Relaxed structures from a DFT study of P at the Σ9 (114)[1-10] symmetric tilt grain boundary in fcc Rh

They can include metastable forms and reference structures, such as a clean host or a free molecule. Learned potentials proposed many of the starting structures, and made any amorphous part.

A periodic cell (1 P and 215 Rh atoms), relaxed in r2SCAN with the first 32 atoms held:
216
Lattice="10.7498 0 0 5.3749 11.4019 0 0 0 24.5042" pbc="T T T"
Rh 3.359 2.843 0.064
Rh 6.047 2.843 0.064
Rh 8.734 2.843 0.064
Rh 11.422 2.843 0.064
Rh 6.047 10.683 0.658
Rh 8.734 10.683 0.658
Rh 11.422 10.683 0.658
Rh 14.109 10.683 0.658
Rh 3.359 6.33 1.08
Rh 6.047 6.33 1.08
Rh 8.734 6.33 1.08
Rh 11.422 6.33 1.08
Rh 2.016 1.375 1.727
Rh 4.703 1.375 1.727
Rh 7.39 1.375 1.727
Rh 10.078 1.375 1.727
Rh 3.359 7.076 22.777
Rh 6.047 7.076 22.777
Rh 8.734 7.076 22.777
Rh 11.422 7.076 22.777
Rh 2.016 0.629 23.424
Rh 4.703 0.629 23.424
Rh 7.39 0.629 23.424
Rh 10.078 0.629 23.424
Rh 4.703 4.982 23.847
Rh 7.39 4.982 23.847
Rh 10.078 4.982 23.847
Rh 12.766 4.982 23.847
Rh 4.703 8.544 24.44
Rh 7.39 8.544 24.44
Rh 10.078 8.544 24.44
Rh 12.766 8.544 24.44
Rh 2.013 4.12 2.227
Rh 4.7 4.123 2.234
Rh 7.391 4.123 2.234
Rh 10.077 4.12 2.227
Rh 6.045 8.622 2.24
Rh 8.733 8.624 2.24
Rh 11.421 8.624 2.24
Rh 14.107 8.624 2.24
Rh 6.047 11.06 3.199
Rh 8.733 11.062 3.198
Rh 11.421 11.062 3.198
Rh 14.11 11.062 3.198
Rh 4.702 6.622 3.377
Rh 7.391 6.622 3.377
Rh 10.078 6.619 3.376
Rh 12.765 6.62 3.376
Rh 3.356 2.267 3.848
Rh 6.046 2.266 3.848
Rh 8.737 2.267 3.847
Rh 11.421 2.265 3.848
Rh 4.702 9.165 4.443
Rh 7.39 9.165 4.443
Rh 10.077 9.164 4.443
Rh 12.765 9.164 4.443
Rh 3.356 4.727 4.658
Rh 6.046 4.725 4.657
Rh 8.736 4.727 4.659
Rh 11.421 4.723 4.656
Rh 2.016 0.379 5.33
Rh 4.703 0.376 5.328
Rh 7.39 0.376 5.327
Rh 10.077 0.38 5.33
Rh 6.046 7.226 5.629
Rh 8.738 7.227 5.633
Rh 11.422 7.221 5.632
Rh 14.105 7.227 5.633
Rh 4.7 2.848 6.127
Rh 7.394 2.848 6.127
Rh 2.012 2.852 6.139
Rh 10.082 2.852 6.138
Rh 6.046 9.88 6.628
Rh 8.733 9.875 6.626
Rh 11.421 9.872 6.626
Rh 14.109 9.875 6.626
Rh 4.7 5.322 6.922
Rh 7.392 5.322 6.922
Rh 10.089 5.323 6.94
Rh 12.753 5.323 6.94
Rh 0.672 0.979 7.609
Rh 3.361 0.971 7.605
Rh 6.047 0.973 7.597
Rh 8.732 0.972 7.605
Rh 4.702 7.937 7.811
Rh 7.392 7.937 7.811
Rh 10.089 7.929 7.819
Rh 12.754 7.93 7.818
Rh 3.35 3.433 8.41
Rh 6.047 3.431 8.394
Rh 8.744 3.433 8.41
Rh 11.422 3.451 8.444
Rh 7.389 10.483 8.88
Rh 10.079 10.481 8.877
Rh 12.762 10.48 8.877
Rh 15.453 10.483 8.88
Rh 3.367 6.037 9.046
Rh 6.046 6.033 9.049
Rh 8.725 6.037 9.046
Rh 11.421 6.085 9.183
Rh 2.014 1.585 10.023
Rh 4.702 1.565 10.02
Rh 7.392 1.566 10.019
Rh 10.08 1.585 10.022
Rh 6.047 8.479 10.011
Rh 8.733 8.48 10.018
Rh 11.422 8.491 10.037
Rh 14.111 8.48 10.018
Rh 4.711 4.292 10.514
Rh 7.384 4.293 10.514
Rh 10.066 4.358 10.574
Rh 12.778 4.36 10.575
Rh 6.046 10.763 11.178
Rh 8.739 10.771 11.168
Rh 11.421 10.78 11.173
Rh 14.103 10.772 11.168
Rh 3.473 6.403 11.553
Rh 6.047 6.406 11.593
Rh 8.622 6.403 11.554
P 11.42 6.387 11.608
Rh 3.367 2.838 12.188
Rh 6.046 2.841 12.188
Rh 8.726 2.838 12.187
Rh 11.421 2.822 12.171
Rh 10.105 8.369 12.327
Rh 12.736 8.364 12.328
Rh 4.694 8.551 12.319
Rh 7.397 8.551 12.319
Rh 2.021 0.707 12.907
Rh 4.705 0.699 12.916
Rh 7.387 0.699 12.916
Rh 10.07 0.706 12.907
Rh 4.697 5.054 13.339
Rh 7.397 5.056 13.34
Rh 10.103 5.183 13.26
Rh 12.74 5.185 13.26
Rh 11.421 9.996 13.946
Rh 6.046 10.017 13.972
Rh 8.754 10.001 13.954
Rh 14.088 10.001 13.953
Rh 2.006 2.803 14.462
Rh 4.699 2.766 14.489
Rh 7.395 2.767 14.489
Rh 10.087 2.802 14.462
Rh 6.048 7.273 14.48
Rh 8.712 7.283 14.532
Rh 14.134 7.283 14.532
Rh 11.422 7.301 14.597
Rh 2.022 0.336 15.434
Rh 4.706 0.326 15.444
Rh 7.388 0.326 15.444
Rh 10.072 0.336 15.434
Rh 3.353 4.778 15.612
Rh 6.047 4.773 15.624
Rh 8.741 4.777 15.613
Rh 11.422 4.786 15.599
Rh 4.702 9.144 16.091
Rh 7.394 9.145 16.091
Rh 10.078 9.14 16.098
Rh 12.767 9.14 16.098
Rh 3.357 2.231 16.682
Rh 6.047 2.23 16.69
Rh 8.736 2.231 16.682
Rh 11.422 2.232 16.672
Rh 4.705 6.676 16.905
Rh 7.387 6.676 16.905
Rh 10.072 6.67 16.912
Rh 12.768 6.67 16.912
Rh 6.046 11.027 17.572
Rh 8.731 11.025 17.577
Rh 11.421 11.022 17.58
Rh 14.11 11.025 17.577
Rh 2.013 4.17 17.869
Rh 4.7 4.173 17.871
Rh 7.394 4.173 17.87
Rh 10.081 4.17 17.869
Rh 11.421 8.549 18.381
Rh 6.047 8.553 18.373
Rh 8.734 8.551 18.379
Rh 14.109 8.551 18.378
Rh 2.012 1.529 18.871
Rh 4.7 1.523 18.874
Rh 7.392 1.523 18.874
Rh 10.08 1.529 18.871
Rh 3.36 6.075 19.177
Rh 6.047 6.077 19.176
Rh 8.733 6.075 19.177
Rh 11.422 6.074 19.177
Rh 7.389 10.426 19.85
Rh 15.454 10.426 19.849
Rh 10.077 10.426 19.852
Rh 12.766 10.426 19.852
Rh 3.358 3.465 20.058
Rh 6.047 3.467 20.052
Rh 8.734 3.465 20.058
Rh 11.421 3.464 20.06
Rh 4.702 7.965 20.657
Rh 7.389 7.965 20.657
Rh 10.077 7.966 20.66
Rh 12.764 7.967 20.66
Rh 0.671 0.921 21.127
Rh 3.357 0.92 21.128
Rh 6.046 0.921 21.126
Rh 8.735 0.92 21.128
Rh 4.704 5.359 21.309
Rh 7.389 5.359 21.309
Rh 10.076 5.36 21.307
Rh 12.766 5.36 21.307
Rh 2.015 2.923 22.264
Rh 4.703 2.923 22.262
Rh 7.389 2.922 22.262
Rh 10.077 2.923 22.264
Rh 6.045 9.822 22.277
Rh 8.732 9.822 22.278
Rh 11.42 9.824 22.277
Rh 14.109 9.823 22.279

A periodic cell (1 P and 216 Rh atoms), relaxed in r2SCAN with the first 32 atoms held:
217
Lattice="10.7498 0 0 5.3749 11.4019 0 0 0 24.5042" pbc="T T T"
Rh 3.359 2.843 0.064
Rh 6.047 2.843 0.064
Rh 8.734 2.843 0.064
Rh 11.422 2.843 0.064
Rh 6.047 10.683 0.658
Rh 8.734 10.683 0.658
Rh 11.422 10.683 0.658
Rh 14.109 10.683 0.658
Rh 3.359 6.33 1.08
Rh 6.047 6.33 1.08
Rh 8.734 6.33 1.08
Rh 11.422 6.33 1.08
Rh 2.016 1.375 1.727
Rh 4.703 1.375 1.727
Rh 7.39 1.375 1.727
Rh 10.078 1.375 1.727
Rh 3.359 7.076 22.777
Rh 6.047 7.076 22.777
Rh 8.734 7.076 22.777
Rh 11.422 7.076 22.777
Rh 2.016 0.629 23.424
Rh 4.703 0.629 23.424
Rh 7.39 0.629 23.424
Rh 10.078 0.629 23.424
Rh 4.703 4.982 23.847
Rh 7.39 4.982 23.847
Rh 10.078 4.982 23.847
Rh 12.766 4.982 23.847
Rh 4.703 8.544 24.44
Rh 7.39 8.544 24.44
Rh 10.078 8.544 24.44
Rh 12.766 8.544 24.44
Rh 2.015 4.123 2.218
Rh 4.702 4.122 2.22
Rh 7.389 4.122 2.22
Rh 10.077 4.122 2.218
Rh 6.046 8.623 2.232
Rh 8.736 8.622 2.232
Rh 11.421 8.621 2.231
Rh 14.105 8.622 2.232
Rh 6.047 11.06 3.188
Rh 8.74 11.058 3.186
Rh 11.422 11.057 3.191
Rh 14.104 11.058 3.186
Rh 4.702 6.624 3.368
Rh 7.391 6.624 3.368
Rh 10.08 6.621 3.37
Rh 12.764 6.621 3.371
Rh 3.361 2.266 3.829
Rh 6.047 2.262 3.837
Rh 8.733 2.266 3.829
Rh 11.422 2.264 3.83
Rh 4.697 9.161 4.422
Rh 7.396 9.161 4.422
Rh 10.082 9.156 4.432
Rh 12.761 9.156 4.432
Rh 3.359 4.723 4.635
Rh 6.046 4.722 4.633
Rh 8.733 4.723 4.635
Rh 11.421 4.723 4.637
Rh 2.034 0.363 5.304
Rh 4.711 0.366 5.315
Rh 7.383 0.366 5.315
Rh 10.06 0.363 5.304
Rh 6.047 7.226 5.61
Rh 8.738 7.223 5.62
Rh 11.422 7.224 5.63
Rh 14.106 7.223 5.62
Rh 2.023 2.849 6.104
Rh 4.706 2.842 6.105
Rh 7.387 2.842 6.105
Rh 10.071 2.85 6.105
Rh 6.047 9.841 6.58
Rh 8.739 9.861 6.599
Rh 11.422 9.858 6.618
Rh 14.104 9.862 6.599
Rh 4.706 5.319 6.897
Rh 7.388 5.319 6.897
Rh 10.079 5.324 6.907
Rh 12.765 5.324 6.907
Rh 0.672 1.002 7.477
Rh 3.385 0.975 7.58
Rh 6.047 0.952 7.585
Rh 8.71 0.975 7.58
Rh 4.711 7.908 7.807
Rh 7.383 7.909 7.808
Rh 10.075 7.934 7.817
Rh 12.769 7.934 7.817
Rh 3.371 3.463 8.348
Rh 8.723 3.463 8.348
Rh 6.047 3.409 8.382
Rh 11.422 3.477 8.384
Rh 7.474 10.363 8.841
Rh 15.37 10.362 8.841
Rh 10.087 10.462 8.886
Rh 12.756 10.462 8.886
Rh 3.367 6.029 9.04
Rh 6.047 5.988 9.032
Rh 8.727 6.029 9.04
Rh 11.422 6.055 9.046
P 0.672 0.45 9.686
Rh 4.763 1.532 10.014
Rh 7.331 1.532 10.021
Rh 6.048 8.368 10.043
Rh 11.422 8.469 10.037
Rh 8.737 8.447 10.053
Rh 14.108 8.447 10.053
Rh 2.242 1.844 10.157
Rh 9.852 1.846 10.155
Rh 4.704 4.283 10.5
Rh 7.39 4.283 10.5
Rh 10.085 4.386 10.537
Rh 12.759 4.385 10.537
Rh 8.754 10.749 11.218
Rh 14.089 10.75 11.218
Rh 11.421 10.768 11.194
Rh 6.047 10.509 11.433
Rh 6.046 6.341 11.583
Rh 3.36 6.382 11.588
Rh 8.732 6.382 11.588
Rh 11.421 6.422 11.613
Rh 6.045 2.908 12.233
Rh 11.421 2.938 12.258
Rh 3.362 2.964 12.297
Rh 8.73 2.962 12.295
Rh 4.695 8.449 12.416
Rh 7.397 8.448 12.416
Rh 10.071 8.538 12.355
Rh 12.771 8.538 12.355
Rh 2.019 0.764 12.914
Rh 4.7 0.768 12.909
Rh 7.39 0.768 12.91
Rh 10.073 0.764 12.914
Rh 4.707 5.122 13.395
Rh 7.386 5.122 13.395
Rh 10.077 5.129 13.39
Rh 12.765 5.13 13.391
Rh 6.046 10.029 14.037
Rh 8.733 10.057 13.977
Rh 11.42 10.058 13.974
Rh 14.108 10.057 13.977
Rh 2.011 2.807 14.541
Rh 4.712 2.804 14.538
Rh 7.382 2.804 14.538
Rh 10.082 2.808 14.541
Rh 8.736 7.302 14.546
Rh 11.422 7.305 14.511
Rh 14.107 7.302 14.545
Rh 6.047 7.291 14.574
Rh 2.016 0.364 15.463
Rh 4.703 0.364 15.457
Rh 7.389 0.363 15.457
Rh 10.076 0.364 15.463
Rh 3.356 4.799 15.671
Rh 6.047 4.793 15.677
Rh 8.736 4.799 15.671
Rh 11.421 4.804 15.67
Rh 4.695 9.16 16.124
Rh 7.399 9.16 16.125
Rh 10.081 9.162 16.107
Rh 12.763 9.161 16.107
Rh 3.36 2.249 16.724
Rh 6.046 2.245 16.731
Rh 8.733 2.249 16.725
Rh 11.421 2.251 16.727
Rh 4.701 6.695 16.936
Rh 7.391 6.695 16.936
Rh 10.078 6.7 16.933
Rh 12.763 6.699 16.933
Rh 6.045 11.041 17.592
Rh 8.735 11.04 17.592
Rh 11.421 11.039 17.591
Rh 14.106 11.04 17.592
Rh 2.015 4.191 17.909
Rh 4.703 4.19 17.909
Rh 7.39 4.19 17.909
Rh 10.077 4.192 17.909
Rh 6.046 8.569 18.397
Rh 8.737 8.568 18.396
Rh 11.421 8.567 18.392
Rh 14.106 8.568 18.396
Rh 2.016 1.531 18.898
Rh 4.702 1.53 18.9
Rh 7.39 1.53 18.9
Rh 10.076 1.531 18.898
Rh 3.358 6.094 19.198
Rh 6.046 6.094 19.198
Rh 8.735 6.094 19.199
Rh 11.421 6.093 19.199
Rh 7.391 10.436 19.864
Rh 10.078 10.435 19.863
Rh 12.765 10.435 19.864
Rh 15.453 10.436 19.864
Rh 3.358 3.469 20.078
Rh 6.046 3.469 20.078
Rh 8.734 3.469 20.078
Rh 11.421 3.469 20.077
Rh 4.701 7.978 20.669
Rh 7.389 7.978 20.67
Rh 10.077 7.978 20.671
Rh 12.763 7.978 20.671
Rh 0.671 0.925 21.142
Rh 3.358 0.924 21.142
Rh 6.046 0.924 21.143
Rh 8.733 0.924 21.142
Rh 4.701 5.364 21.316
Rh 7.39 5.365 21.316
Rh 10.078 5.363 21.318
Rh 12.764 5.363 21.318
Rh 2.015 2.925 22.273
Rh 4.702 2.926 22.273
Rh 7.39 2.925 22.273
Rh 10.077 2.925 22.273
Rh 6.045 9.827 22.289
Rh 8.733 9.827 22.288
Rh 11.42 9.826 22.288
Rh 14.108 9.826 22.288

A periodic cell (1 P and 215 Rh atoms), relaxed in r2SCAN with the first 32 atoms held:
216
Lattice="10.7498 0 0 5.3749 11.4019 0 0 0 24.5042" pbc="T T T"
Rh 3.359 2.843 0.064
Rh 6.047 2.843 0.064
Rh 8.734 2.843 0.064
Rh 11.422 2.843 0.064
Rh 6.047 10.683 0.658
Rh 8.734 10.683 0.658
Rh 11.422 10.683 0.658
Rh 14.109 10.683 0.658
Rh 3.359 6.33 1.08
Rh 6.047 6.33 1.08
Rh 8.734 6.33 1.08
Rh 11.422 6.33 1.08
Rh 2.016 1.375 1.727
Rh 4.703 1.375 1.727
Rh 7.39 1.375 1.727
Rh 10.078 1.375 1.727
Rh 3.359 7.076 22.777
Rh 6.047 7.076 22.777
Rh 8.734 7.076 22.777
Rh 11.422 7.076 22.777
Rh 2.016 0.629 23.424
Rh 4.703 0.629 23.424
Rh 7.39 0.629 23.424
Rh 10.078 0.629 23.424
Rh 4.703 4.982 23.847
Rh 7.39 4.982 23.847
Rh 10.078 4.982 23.847
Rh 12.766 4.982 23.847
Rh 4.703 8.544 24.44
Rh 7.39 8.544 24.44
Rh 10.078 8.544 24.44
Rh 12.766 8.544 24.44
Rh 2.014 4.114 2.226
Rh 4.702 4.113 2.231
Rh 7.39 4.112 2.232
Rh 10.077 4.114 2.227
Rh 6.046 8.616 2.24
Rh 8.733 8.615 2.238
Rh 11.42 8.615 2.238
Rh 14.108 8.615 2.238
Rh 6.047 11.049 3.197
Rh 8.736 11.048 3.194
Rh 11.422 11.048 3.193
Rh 14.108 11.048 3.194
Rh 4.703 6.609 3.376
Rh 7.39 6.608 3.376
Rh 10.078 6.608 3.375
Rh 12.765 6.608 3.376
Rh 3.358 2.248 3.846
Rh 8.735 2.248 3.846
Rh 11.422 2.25 3.843
Rh 6.047 2.25 3.849
Rh 4.702 9.148 4.442
Rh 7.391 9.148 4.443
Rh 10.079 9.146 4.443
Rh 12.764 9.147 4.443
Rh 3.357 4.706 4.65
Rh 8.735 4.706 4.65
Rh 6.046 4.708 4.652
Rh 11.421 4.707 4.651
Rh 2.015 0.346 5.328
Rh 4.71 0.349 5.32
Rh 7.384 0.348 5.32
Rh 10.079 0.346 5.328
Rh 6.047 7.201 5.631
Rh 8.736 7.201 5.63
Rh 11.421 7.204 5.631
Rh 14.107 7.201 5.63
Rh 2.013 2.822 6.127
Rh 4.702 2.823 6.127
Rh 7.392 2.822 6.127
Rh 10.08 2.822 6.128
Rh 6.047 9.825 6.631
Rh 8.74 9.839 6.63
Rh 11.421 9.849 6.636
Rh 14.103 9.838 6.63
Rh 4.698 5.292 6.927
Rh 7.395 5.292 6.927
Rh 10.083 5.294 6.931
Rh 12.76 5.294 6.932
Rh 0.672 0.929 7.581
Rh 3.368 0.937 7.566
Rh 6.047 0.945 7.602
Rh 8.727 0.936 7.566
Rh 4.694 7.893 7.819
Rh 7.4 7.893 7.819
Rh 10.085 7.899 7.823
Rh 12.759 7.899 7.823
Rh 3.362 3.397 8.404
Rh 6.047 3.402 8.407
Rh 8.733 3.397 8.404
Rh 11.422 3.411 8.396
Rh 7.395 10.427 8.875
Rh 15.448 10.427 8.875
Rh 10.078 10.457 8.892
Rh 12.765 10.457 8.892
Rh 6.047 6.002 9.049
Rh 3.341 5.994 9.062
Rh 8.751 5.994 9.062
Rh 11.421 5.986 9.083
Rh 2.06 1.472 9.965
Rh 10.035 1.471 9.964
Rh 4.708 1.555 10.045
Rh 7.388 1.555 10.044
Rh 6.048 8.433 10.015
Rh 8.74 8.442 10.024
Rh 14.105 8.442 10.024
Rh 11.422 8.455 10.027
Rh 4.692 4.295 10.503
Rh 7.403 4.295 10.503
Rh 10.112 4.208 10.639
Rh 12.732 4.209 10.639
Rh 6.047 10.691 11.198
Rh 8.742 10.729 11.201
Rh 14.102 10.729 11.201
Rh 11.422 10.76 11.19
P 11.421 2.409 11.527
Rh 3.36 6.389 11.583
Rh 6.047 6.382 11.579
Rh 8.733 6.388 11.583
Rh 11.422 6.391 11.587
Rh 6.046 2.909 12.229
Rh 3.452 2.94 12.276
Rh 8.64 2.938 12.275
Rh 4.702 8.527 12.338
Rh 7.39 8.527 12.338
Rh 10.076 8.532 12.338
Rh 12.766 8.533 12.338
Rh 1.988 0.888 12.813
Rh 10.105 0.886 12.813
Rh 4.696 0.751 12.899
Rh 7.396 0.751 12.899
Rh 4.703 5.135 13.38
Rh 7.391 5.135 13.38
Rh 10.081 5.181 13.396
Rh 12.764 5.181 13.397
Rh 6.047 10.097 13.928
Rh 8.73 10.074 13.954
Rh 11.421 10.061 13.963
Rh 14.112 10.073 13.953
Rh 4.706 2.82 14.531
Rh 7.388 2.821 14.531
Rh 1.996 2.863 14.487
Rh 10.098 2.862 14.487
Rh 6.048 7.321 14.499
Rh 8.725 7.333 14.535
Rh 11.423 7.324 14.515
Rh 14.119 7.334 14.535
Rh 2.011 0.399 15.399
Rh 4.699 0.375 15.44
Rh 7.395 0.375 15.44
Rh 10.082 0.399 15.399
Rh 3.357 4.818 15.658
Rh 6.047 4.817 15.657
Rh 8.737 4.818 15.658
Rh 11.422 4.821 15.655
Rh 4.707 9.183 16.073
Rh 7.388 9.183 16.073
Rh 10.075 9.176 16.089
Rh 12.769 9.176 16.089
Rh 3.355 2.263 16.702
Rh 6.047 2.259 16.712
Rh 8.738 2.263 16.702
Rh 11.421 2.274 16.689
Rh 4.706 6.719 16.919
Rh 7.386 6.719 16.919
Rh 10.074 6.716 16.926
Rh 12.768 6.716 16.926
Rh 6.046 11.061 17.556
Rh 8.723 11.057 17.562
Rh 11.421 11.053 17.571
Rh 14.119 11.056 17.562
Rh 2.017 4.203 17.899
Rh 4.704 4.205 17.896
Rh 7.39 4.205 17.896
Rh 10.077 4.203 17.899
Rh 6.047 8.588 18.374
Rh 8.732 8.585 18.376
Rh 11.422 8.583 18.375
Rh 14.111 8.585 18.376
Rh 2.011 1.546 18.878
Rh 4.692 1.546 18.873
Rh 7.4 1.546 18.873
Rh 10.081 1.546 18.878
Rh 3.361 6.108 19.187
Rh 6.047 6.109 19.188
Rh 8.733 6.108 19.187
Rh 11.422 6.106 19.188
Rh 7.388 10.448 19.841
Rh 10.076 10.448 19.842
Rh 12.768 10.448 19.842
Rh 15.457 10.448 19.841
Rh 3.359 3.478 20.07
Rh 6.046 3.474 20.069
Rh 8.734 3.478 20.069
Rh 11.421 3.478 20.07
Rh 4.702 7.989 20.663
Rh 7.389 7.989 20.663
Rh 10.076 7.989 20.661
Rh 12.765 7.989 20.662
Rh 0.671 0.931 21.134
Rh 3.359 0.932 21.131
Rh 6.046 0.931 21.126
Rh 8.733 0.932 21.131
Rh 4.703 5.371 21.31
Rh 7.389 5.371 21.31
Rh 10.076 5.373 21.31
Rh 12.765 5.373 21.31
Rh 2.015 2.929 22.269
Rh 4.702 2.929 22.267
Rh 7.39 2.929 22.267
Rh 10.077 2.929 22.269
Rh 6.046 9.832 22.282
Rh 8.732 9.832 22.276
Rh 11.42 9.834 22.274
Rh 14.109 9.832 22.275

A periodic cell (1 P and 215 Rh atoms), relaxed in r2SCAN with the first 32 atoms held:
216
Lattice="10.7498 0 0 5.3749 11.4019 0 0 0 24.5042" pbc="T T T"
Rh 3.359 2.843 0.064
Rh 6.047 2.843 0.064
Rh 8.734 2.843 0.064
Rh 11.422 2.843 0.064
Rh 6.047 10.683 0.658
Rh 8.734 10.683 0.658
Rh 11.422 10.683 0.658
Rh 14.109 10.683 0.658
Rh 3.359 6.33 1.08
Rh 6.047 6.33 1.08
Rh 8.734 6.33 1.08
Rh 11.422 6.33 1.08
Rh 2.016 1.375 1.727
Rh 4.703 1.375 1.727
Rh 7.39 1.375 1.727
Rh 10.078 1.375 1.727
Rh 3.359 7.076 22.777
Rh 6.047 7.076 22.777
Rh 8.734 7.076 22.777
Rh 11.422 7.076 22.777
Rh 2.016 0.629 23.424
Rh 4.703 0.629 23.424
Rh 7.39 0.629 23.424
Rh 10.078 0.629 23.424
Rh 4.703 4.982 23.847
Rh 7.39 4.982 23.847
Rh 10.078 4.982 23.847
Rh 12.766 4.982 23.847
Rh 4.703 8.544 24.44
Rh 7.39 8.544 24.44
Rh 10.078 8.544 24.44
Rh 12.766 8.544 24.44
Rh 2.015 4.126 2.223
Rh 4.702 4.125 2.225
Rh 7.389 4.126 2.225
Rh 10.077 4.127 2.222
Rh 6.046 8.629 2.249
Rh 8.733 8.629 2.243
Rh 11.421 8.628 2.24
Rh 14.108 8.629 2.243
Rh 6.047 11.068 3.201
Rh 8.733 11.067 3.199
Rh 11.422 11.066 3.199
Rh 14.111 11.067 3.2
Rh 4.702 6.629 3.377
Rh 7.392 6.629 3.377
Rh 10.08 6.63 3.375
Rh 12.763 6.63 3.375
Rh 3.358 2.271 3.839
Rh 6.047 2.27 3.84
Rh 8.735 2.272 3.839
Rh 11.422 2.273 3.839
Rh 4.699 9.174 4.449
Rh 7.394 9.175 4.449
Rh 10.08 9.175 4.449
Rh 12.763 9.175 4.449
Rh 3.358 4.732 4.646
Rh 6.046 4.73 4.646
Rh 8.735 4.732 4.646
Rh 11.421 4.734 4.646
Rh 2.014 0.384 5.333
Rh 4.702 0.38 5.331
Rh 7.392 0.38 5.331
Rh 10.08 0.384 5.333
Rh 6.047 7.233 5.629
Rh 8.738 7.237 5.631
Rh 11.422 7.242 5.639
Rh 14.105 7.236 5.631
Rh 2.012 2.858 6.119
Rh 4.701 2.854 6.12
Rh 7.392 2.853 6.12
Rh 10.082 2.858 6.119
Rh 6.046 9.878 6.633
Rh 8.736 9.884 6.635
Rh 11.422 9.892 6.645
Rh 14.107 9.884 6.635
Rh 4.702 5.33 6.916
Rh 7.392 5.33 6.916
Rh 10.085 5.34 6.916
Rh 12.758 5.34 6.916
Rh 0.672 0.983 7.614
Rh 3.353 0.985 7.596
Rh 6.047 0.985 7.582
Rh 8.741 0.986 7.597
Rh 4.699 7.941 7.814
Rh 7.395 7.941 7.815
Rh 10.089 7.962 7.835
Rh 12.755 7.962 7.835
Rh 3.35 3.459 8.37
Rh 6.047 3.461 8.379
Rh 8.744 3.459 8.371
Rh 11.422 3.468 8.398
Rh 7.398 10.477 8.88
Rh 15.445 10.477 8.88
Rh 3.354 6.034 9.042
Rh 6.047 6.046 9.049
Rh 8.739 6.035 9.043
Rh 10.083 10.51 8.965
Rh 12.762 10.509 8.964
Rh 11.422 6.058 9.068
Rh 2.009 1.579 10.018
Rh 10.085 1.579 10.018
Rh 4.662 1.66 10.026
Rh 7.433 1.661 10.024
Rh 8.743 8.449 10.027
Rh 14.102 8.448 10.026
Rh 6.047 8.471 10.023
Rh 11.422 8.529 10.108
Rh 4.703 4.325 10.512
Rh 7.391 4.326 10.513
Rh 10.075 4.308 10.52
Rh 12.769 4.308 10.52
P 11.423 11.385 10.804
Rh 8.672 10.68 11.204
Rh 14.17 10.678 11.205
Rh 6.046 10.772 11.179
Rh 3.359 6.382 11.583
Rh 6.046 6.399 11.595
Rh 8.734 6.383 11.583
Rh 11.421 6.402 11.601
Rh 11.421 2.847 12.187
Rh 3.353 2.853 12.196
Rh 6.046 2.872 12.207
Rh 8.739 2.853 12.197
Rh 4.707 8.513 12.341
Rh 7.386 8.514 12.34
Rh 10.068 8.495 12.36
Rh 12.775 8.494 12.361
Rh 4.734 0.635 12.761
Rh 7.357 0.635 12.76
Rh 2.019 0.715 12.916
Rh 10.072 0.715 12.915
Rh 4.7 5.062 13.34
Rh 7.393 5.062 13.34
Rh 10.079 5.066 13.342
Rh 12.764 5.066 13.342
Rh 6.046 10.02 13.973
Rh 8.736 10.023 13.97
Rh 11.421 9.984 13.984
Rh 14.106 10.024 13.97
Rh 4.702 2.748 14.477
Rh 7.391 2.748 14.477
Rh 2.016 2.769 14.493
Rh 10.077 2.769 14.493
Rh 6.047 7.267 14.472
Rh 8.73 7.261 14.511
Rh 11.422 7.27 14.495
Rh 14.115 7.261 14.513
Rh 2.016 0.331 15.447
Rh 4.709 0.334 15.405
Rh 7.384 0.334 15.405
Rh 10.076 0.331 15.447
Rh 3.363 4.762 15.629
Rh 6.047 4.76 15.628
Rh 8.73 4.763 15.629
Rh 11.422 4.764 15.631
Rh 4.705 9.127 16.094
Rh 7.39 9.127 16.094
Rh 10.075 9.128 16.099
Rh 12.769 9.128 16.099
Rh 3.366 2.222 16.688
Rh 6.046 2.218 16.682
Rh 8.727 2.222 16.688
Rh 11.421 2.225 16.695
Rh 4.705 6.662 16.898
Rh 7.387 6.662 16.899
Rh 10.075 6.663 16.905
Rh 12.766 6.663 16.905
Rh 6.046 11.017 17.574
Rh 8.739 11.018 17.568
Rh 11.421 11.02 17.568
Rh 14.102 11.018 17.567
Rh 2.017 4.164 17.88
Rh 4.704 4.163 17.88
Rh 7.39 4.163 17.879
Rh 10.076 4.164 17.88
Rh 6.047 8.544 18.378
Rh 8.734 8.544 18.375
Rh 11.421 8.543 18.375
Rh 14.109 8.544 18.375
Rh 2.016 1.517 18.876
Rh 4.703 1.518 18.874
Rh 7.389 1.518 18.874
Rh 10.076 1.517 18.876
Rh 3.361 6.071 19.177
Rh 6.047 6.071 19.177
Rh 8.732 6.07 19.177
Rh 11.421 6.07 19.177
Rh 7.393 10.421 19.845
Rh 10.08 10.421 19.845
Rh 12.763 10.421 19.844
Rh 15.45 10.421 19.845
Rh 3.359 3.458 20.062
Rh 6.046 3.458 20.062
Rh 8.733 3.458 20.062
Rh 11.421 3.459 20.062
Rh 4.702 7.963 20.658
Rh 7.388 7.963 20.658
Rh 10.076 7.963 20.657
Rh 12.765 7.962 20.657
Rh 0.671 0.915 21.128
Rh 3.359 0.914 21.129
Rh 6.046 0.914 21.129
Rh 8.732 0.915 21.129
Rh 4.702 5.357 21.309
Rh 7.39 5.357 21.308
Rh 10.076 5.356 21.309
Rh 12.765 5.357 21.308
Rh 2.015 2.92 22.265
Rh 4.702 2.92 22.265
Rh 7.39 2.92 22.265
Rh 10.077 2.92 22.265
Rh 6.045 9.82 22.274
Rh 8.734 9.819 22.274
Rh 11.42 9.819 22.281
Rh 14.107 9.82 22.274
